Relaxed surfaces of NbHf5C6 (C2/m)

Miller indices refer to the conventional cell with roughly a = 5.7 Å, b = 9.8 Å, c = 5.7 Å, beta = 109.5°. A slab's termination, or an adsorbate's site, needn't be the most stable one. Unless it was free, the lattice is the bulk crystal's, which may come from another functional.

A (131) slab (24 C, 20 Hf and 4 Nb atoms), relaxed in r2SCAN:
48
Lattice="7.2893 0 0 2.9164 8.7467 0 0 0 21.9705" pbc="T T F"
C 5.065 0.744 7.53
C 0.767 2.174 7.518
C 3.639 3.609 7.523
C 9.476 6.561 7.499
C 5.114 8.055 7.522
Hf 0.013 0.007 7.608
Hf 5.816 2.908 7.607
Hf 1.465 4.36 7.602
C 6.557 5.1 7.565
Hf 4.375 5.831 7.602
Hf 7.286 7.303 7.603
Nb 2.913 1.457 7.71
C 7.288 -0.001 9.843
C 2.914 1.457 9.799
C 5.839 2.938 9.819
C 8.722 4.383 9.816
Nb 6.565 5.106 9.84
C 4.397 5.824 9.815
Hf 2.187 6.561 9.847
C 7.285 7.263 9.821
Hf 5.115 0.721 9.862
Hf 8.006 2.189 9.86
Hf 3.647 3.658 9.856
Hf 5.097 8.005 9.858
Hf 2.913 1.445 12.115
Hf 5.844 2.913 12.111
Hf 8.734 4.381 12.109
C 6.562 5.103 12.128
Hf 4.38 5.844 12.113
C 9.481 6.586 12.149
Hf 7.29 7.288 12.123
Nb 10.201 8.743 12.131
C 5.127 0.719 12.155
C 0.722 2.164 12.151
C 3.647 3.646 12.172
C 5.079 8.025 12.156
Nb 3.647 3.645 14.26
C 0.003 0.002 14.406
Hf 5.095 0.742 14.369
C 2.921 1.493 14.447
Hf 0.745 2.195 14.363
C 1.495 4.358 14.441
Hf 6.547 5.096 14.363
C 4.362 5.794 14.449
Hf 2.191 6.546 14.368
Hf 5.102 8.018 14.368
C 5.794 2.929 14.452
C 7.29 7.288 14.472

A (131) slab with H added as an adsorbate (24 C, 1 H, 20 Hf and 4 Nb atoms), relaxed in r2SCAN with the first 24 atoms held:
49
Lattice="7.2893 0 0 2.9164 8.7467 0 0 0 21.9705" pbc="T T F"
C 9.476 6.561 6.249
C 5.065 0.744 6.28
C 0.767 2.174 6.268
C 3.639 3.609 6.273
C 6.557 5.1 6.315
C 5.114 8.055 6.272
Hf 0.013 0.007 6.358
Hf 5.816 2.908 6.357
Hf 1.465 4.36 6.352
Hf 4.375 5.831 6.352
Hf 7.286 7.303 6.353
Nb 2.913 1.457 6.46
C 2.914 1.457 8.549
C 7.288 -0.001 8.593
Hf 5.115 0.721 8.612
Hf 8.006 2.189 8.61
C 5.839 2.938 8.569
Hf 3.647 3.658 8.606
C 8.722 4.383 8.566
Nb 6.565 5.106 8.59
C 4.397 5.824 8.565
Hf 2.187 6.561 8.597
C 7.285 7.263 8.571
Hf 5.097 8.005 8.608
Hf 5.845 2.915 10.844
Nb 7.282 0.004 10.858
C 5.126 0.718 10.915
Hf 2.913 1.447 10.858
C 0.722 2.165 10.899
C 3.644 3.644 10.921
Hf 8.733 4.378 10.853
C 6.561 5.107 10.897
Hf 4.384 5.84 10.853
C 9.476 6.581 10.907
Hf 7.291 7.289 10.868
C 5.084 8.024 10.914
Nb 3.636 3.64 13.004
Hf 5.11 0.786 13.099
Hf 0.744 2.193 13.109
Hf 6.531 5.052 13.098
Hf 2.232 6.527 13.101
Hf 5.057 8.036 13.101
C 0.005 0.002 13.172
C 2.92 1.495 13.196
C 5.797 2.923 13.204
C 1.5 4.352 13.191
C 4.361 5.792 13.195
C 7.29 7.281 13.281
H 7.365 7.444 14.389
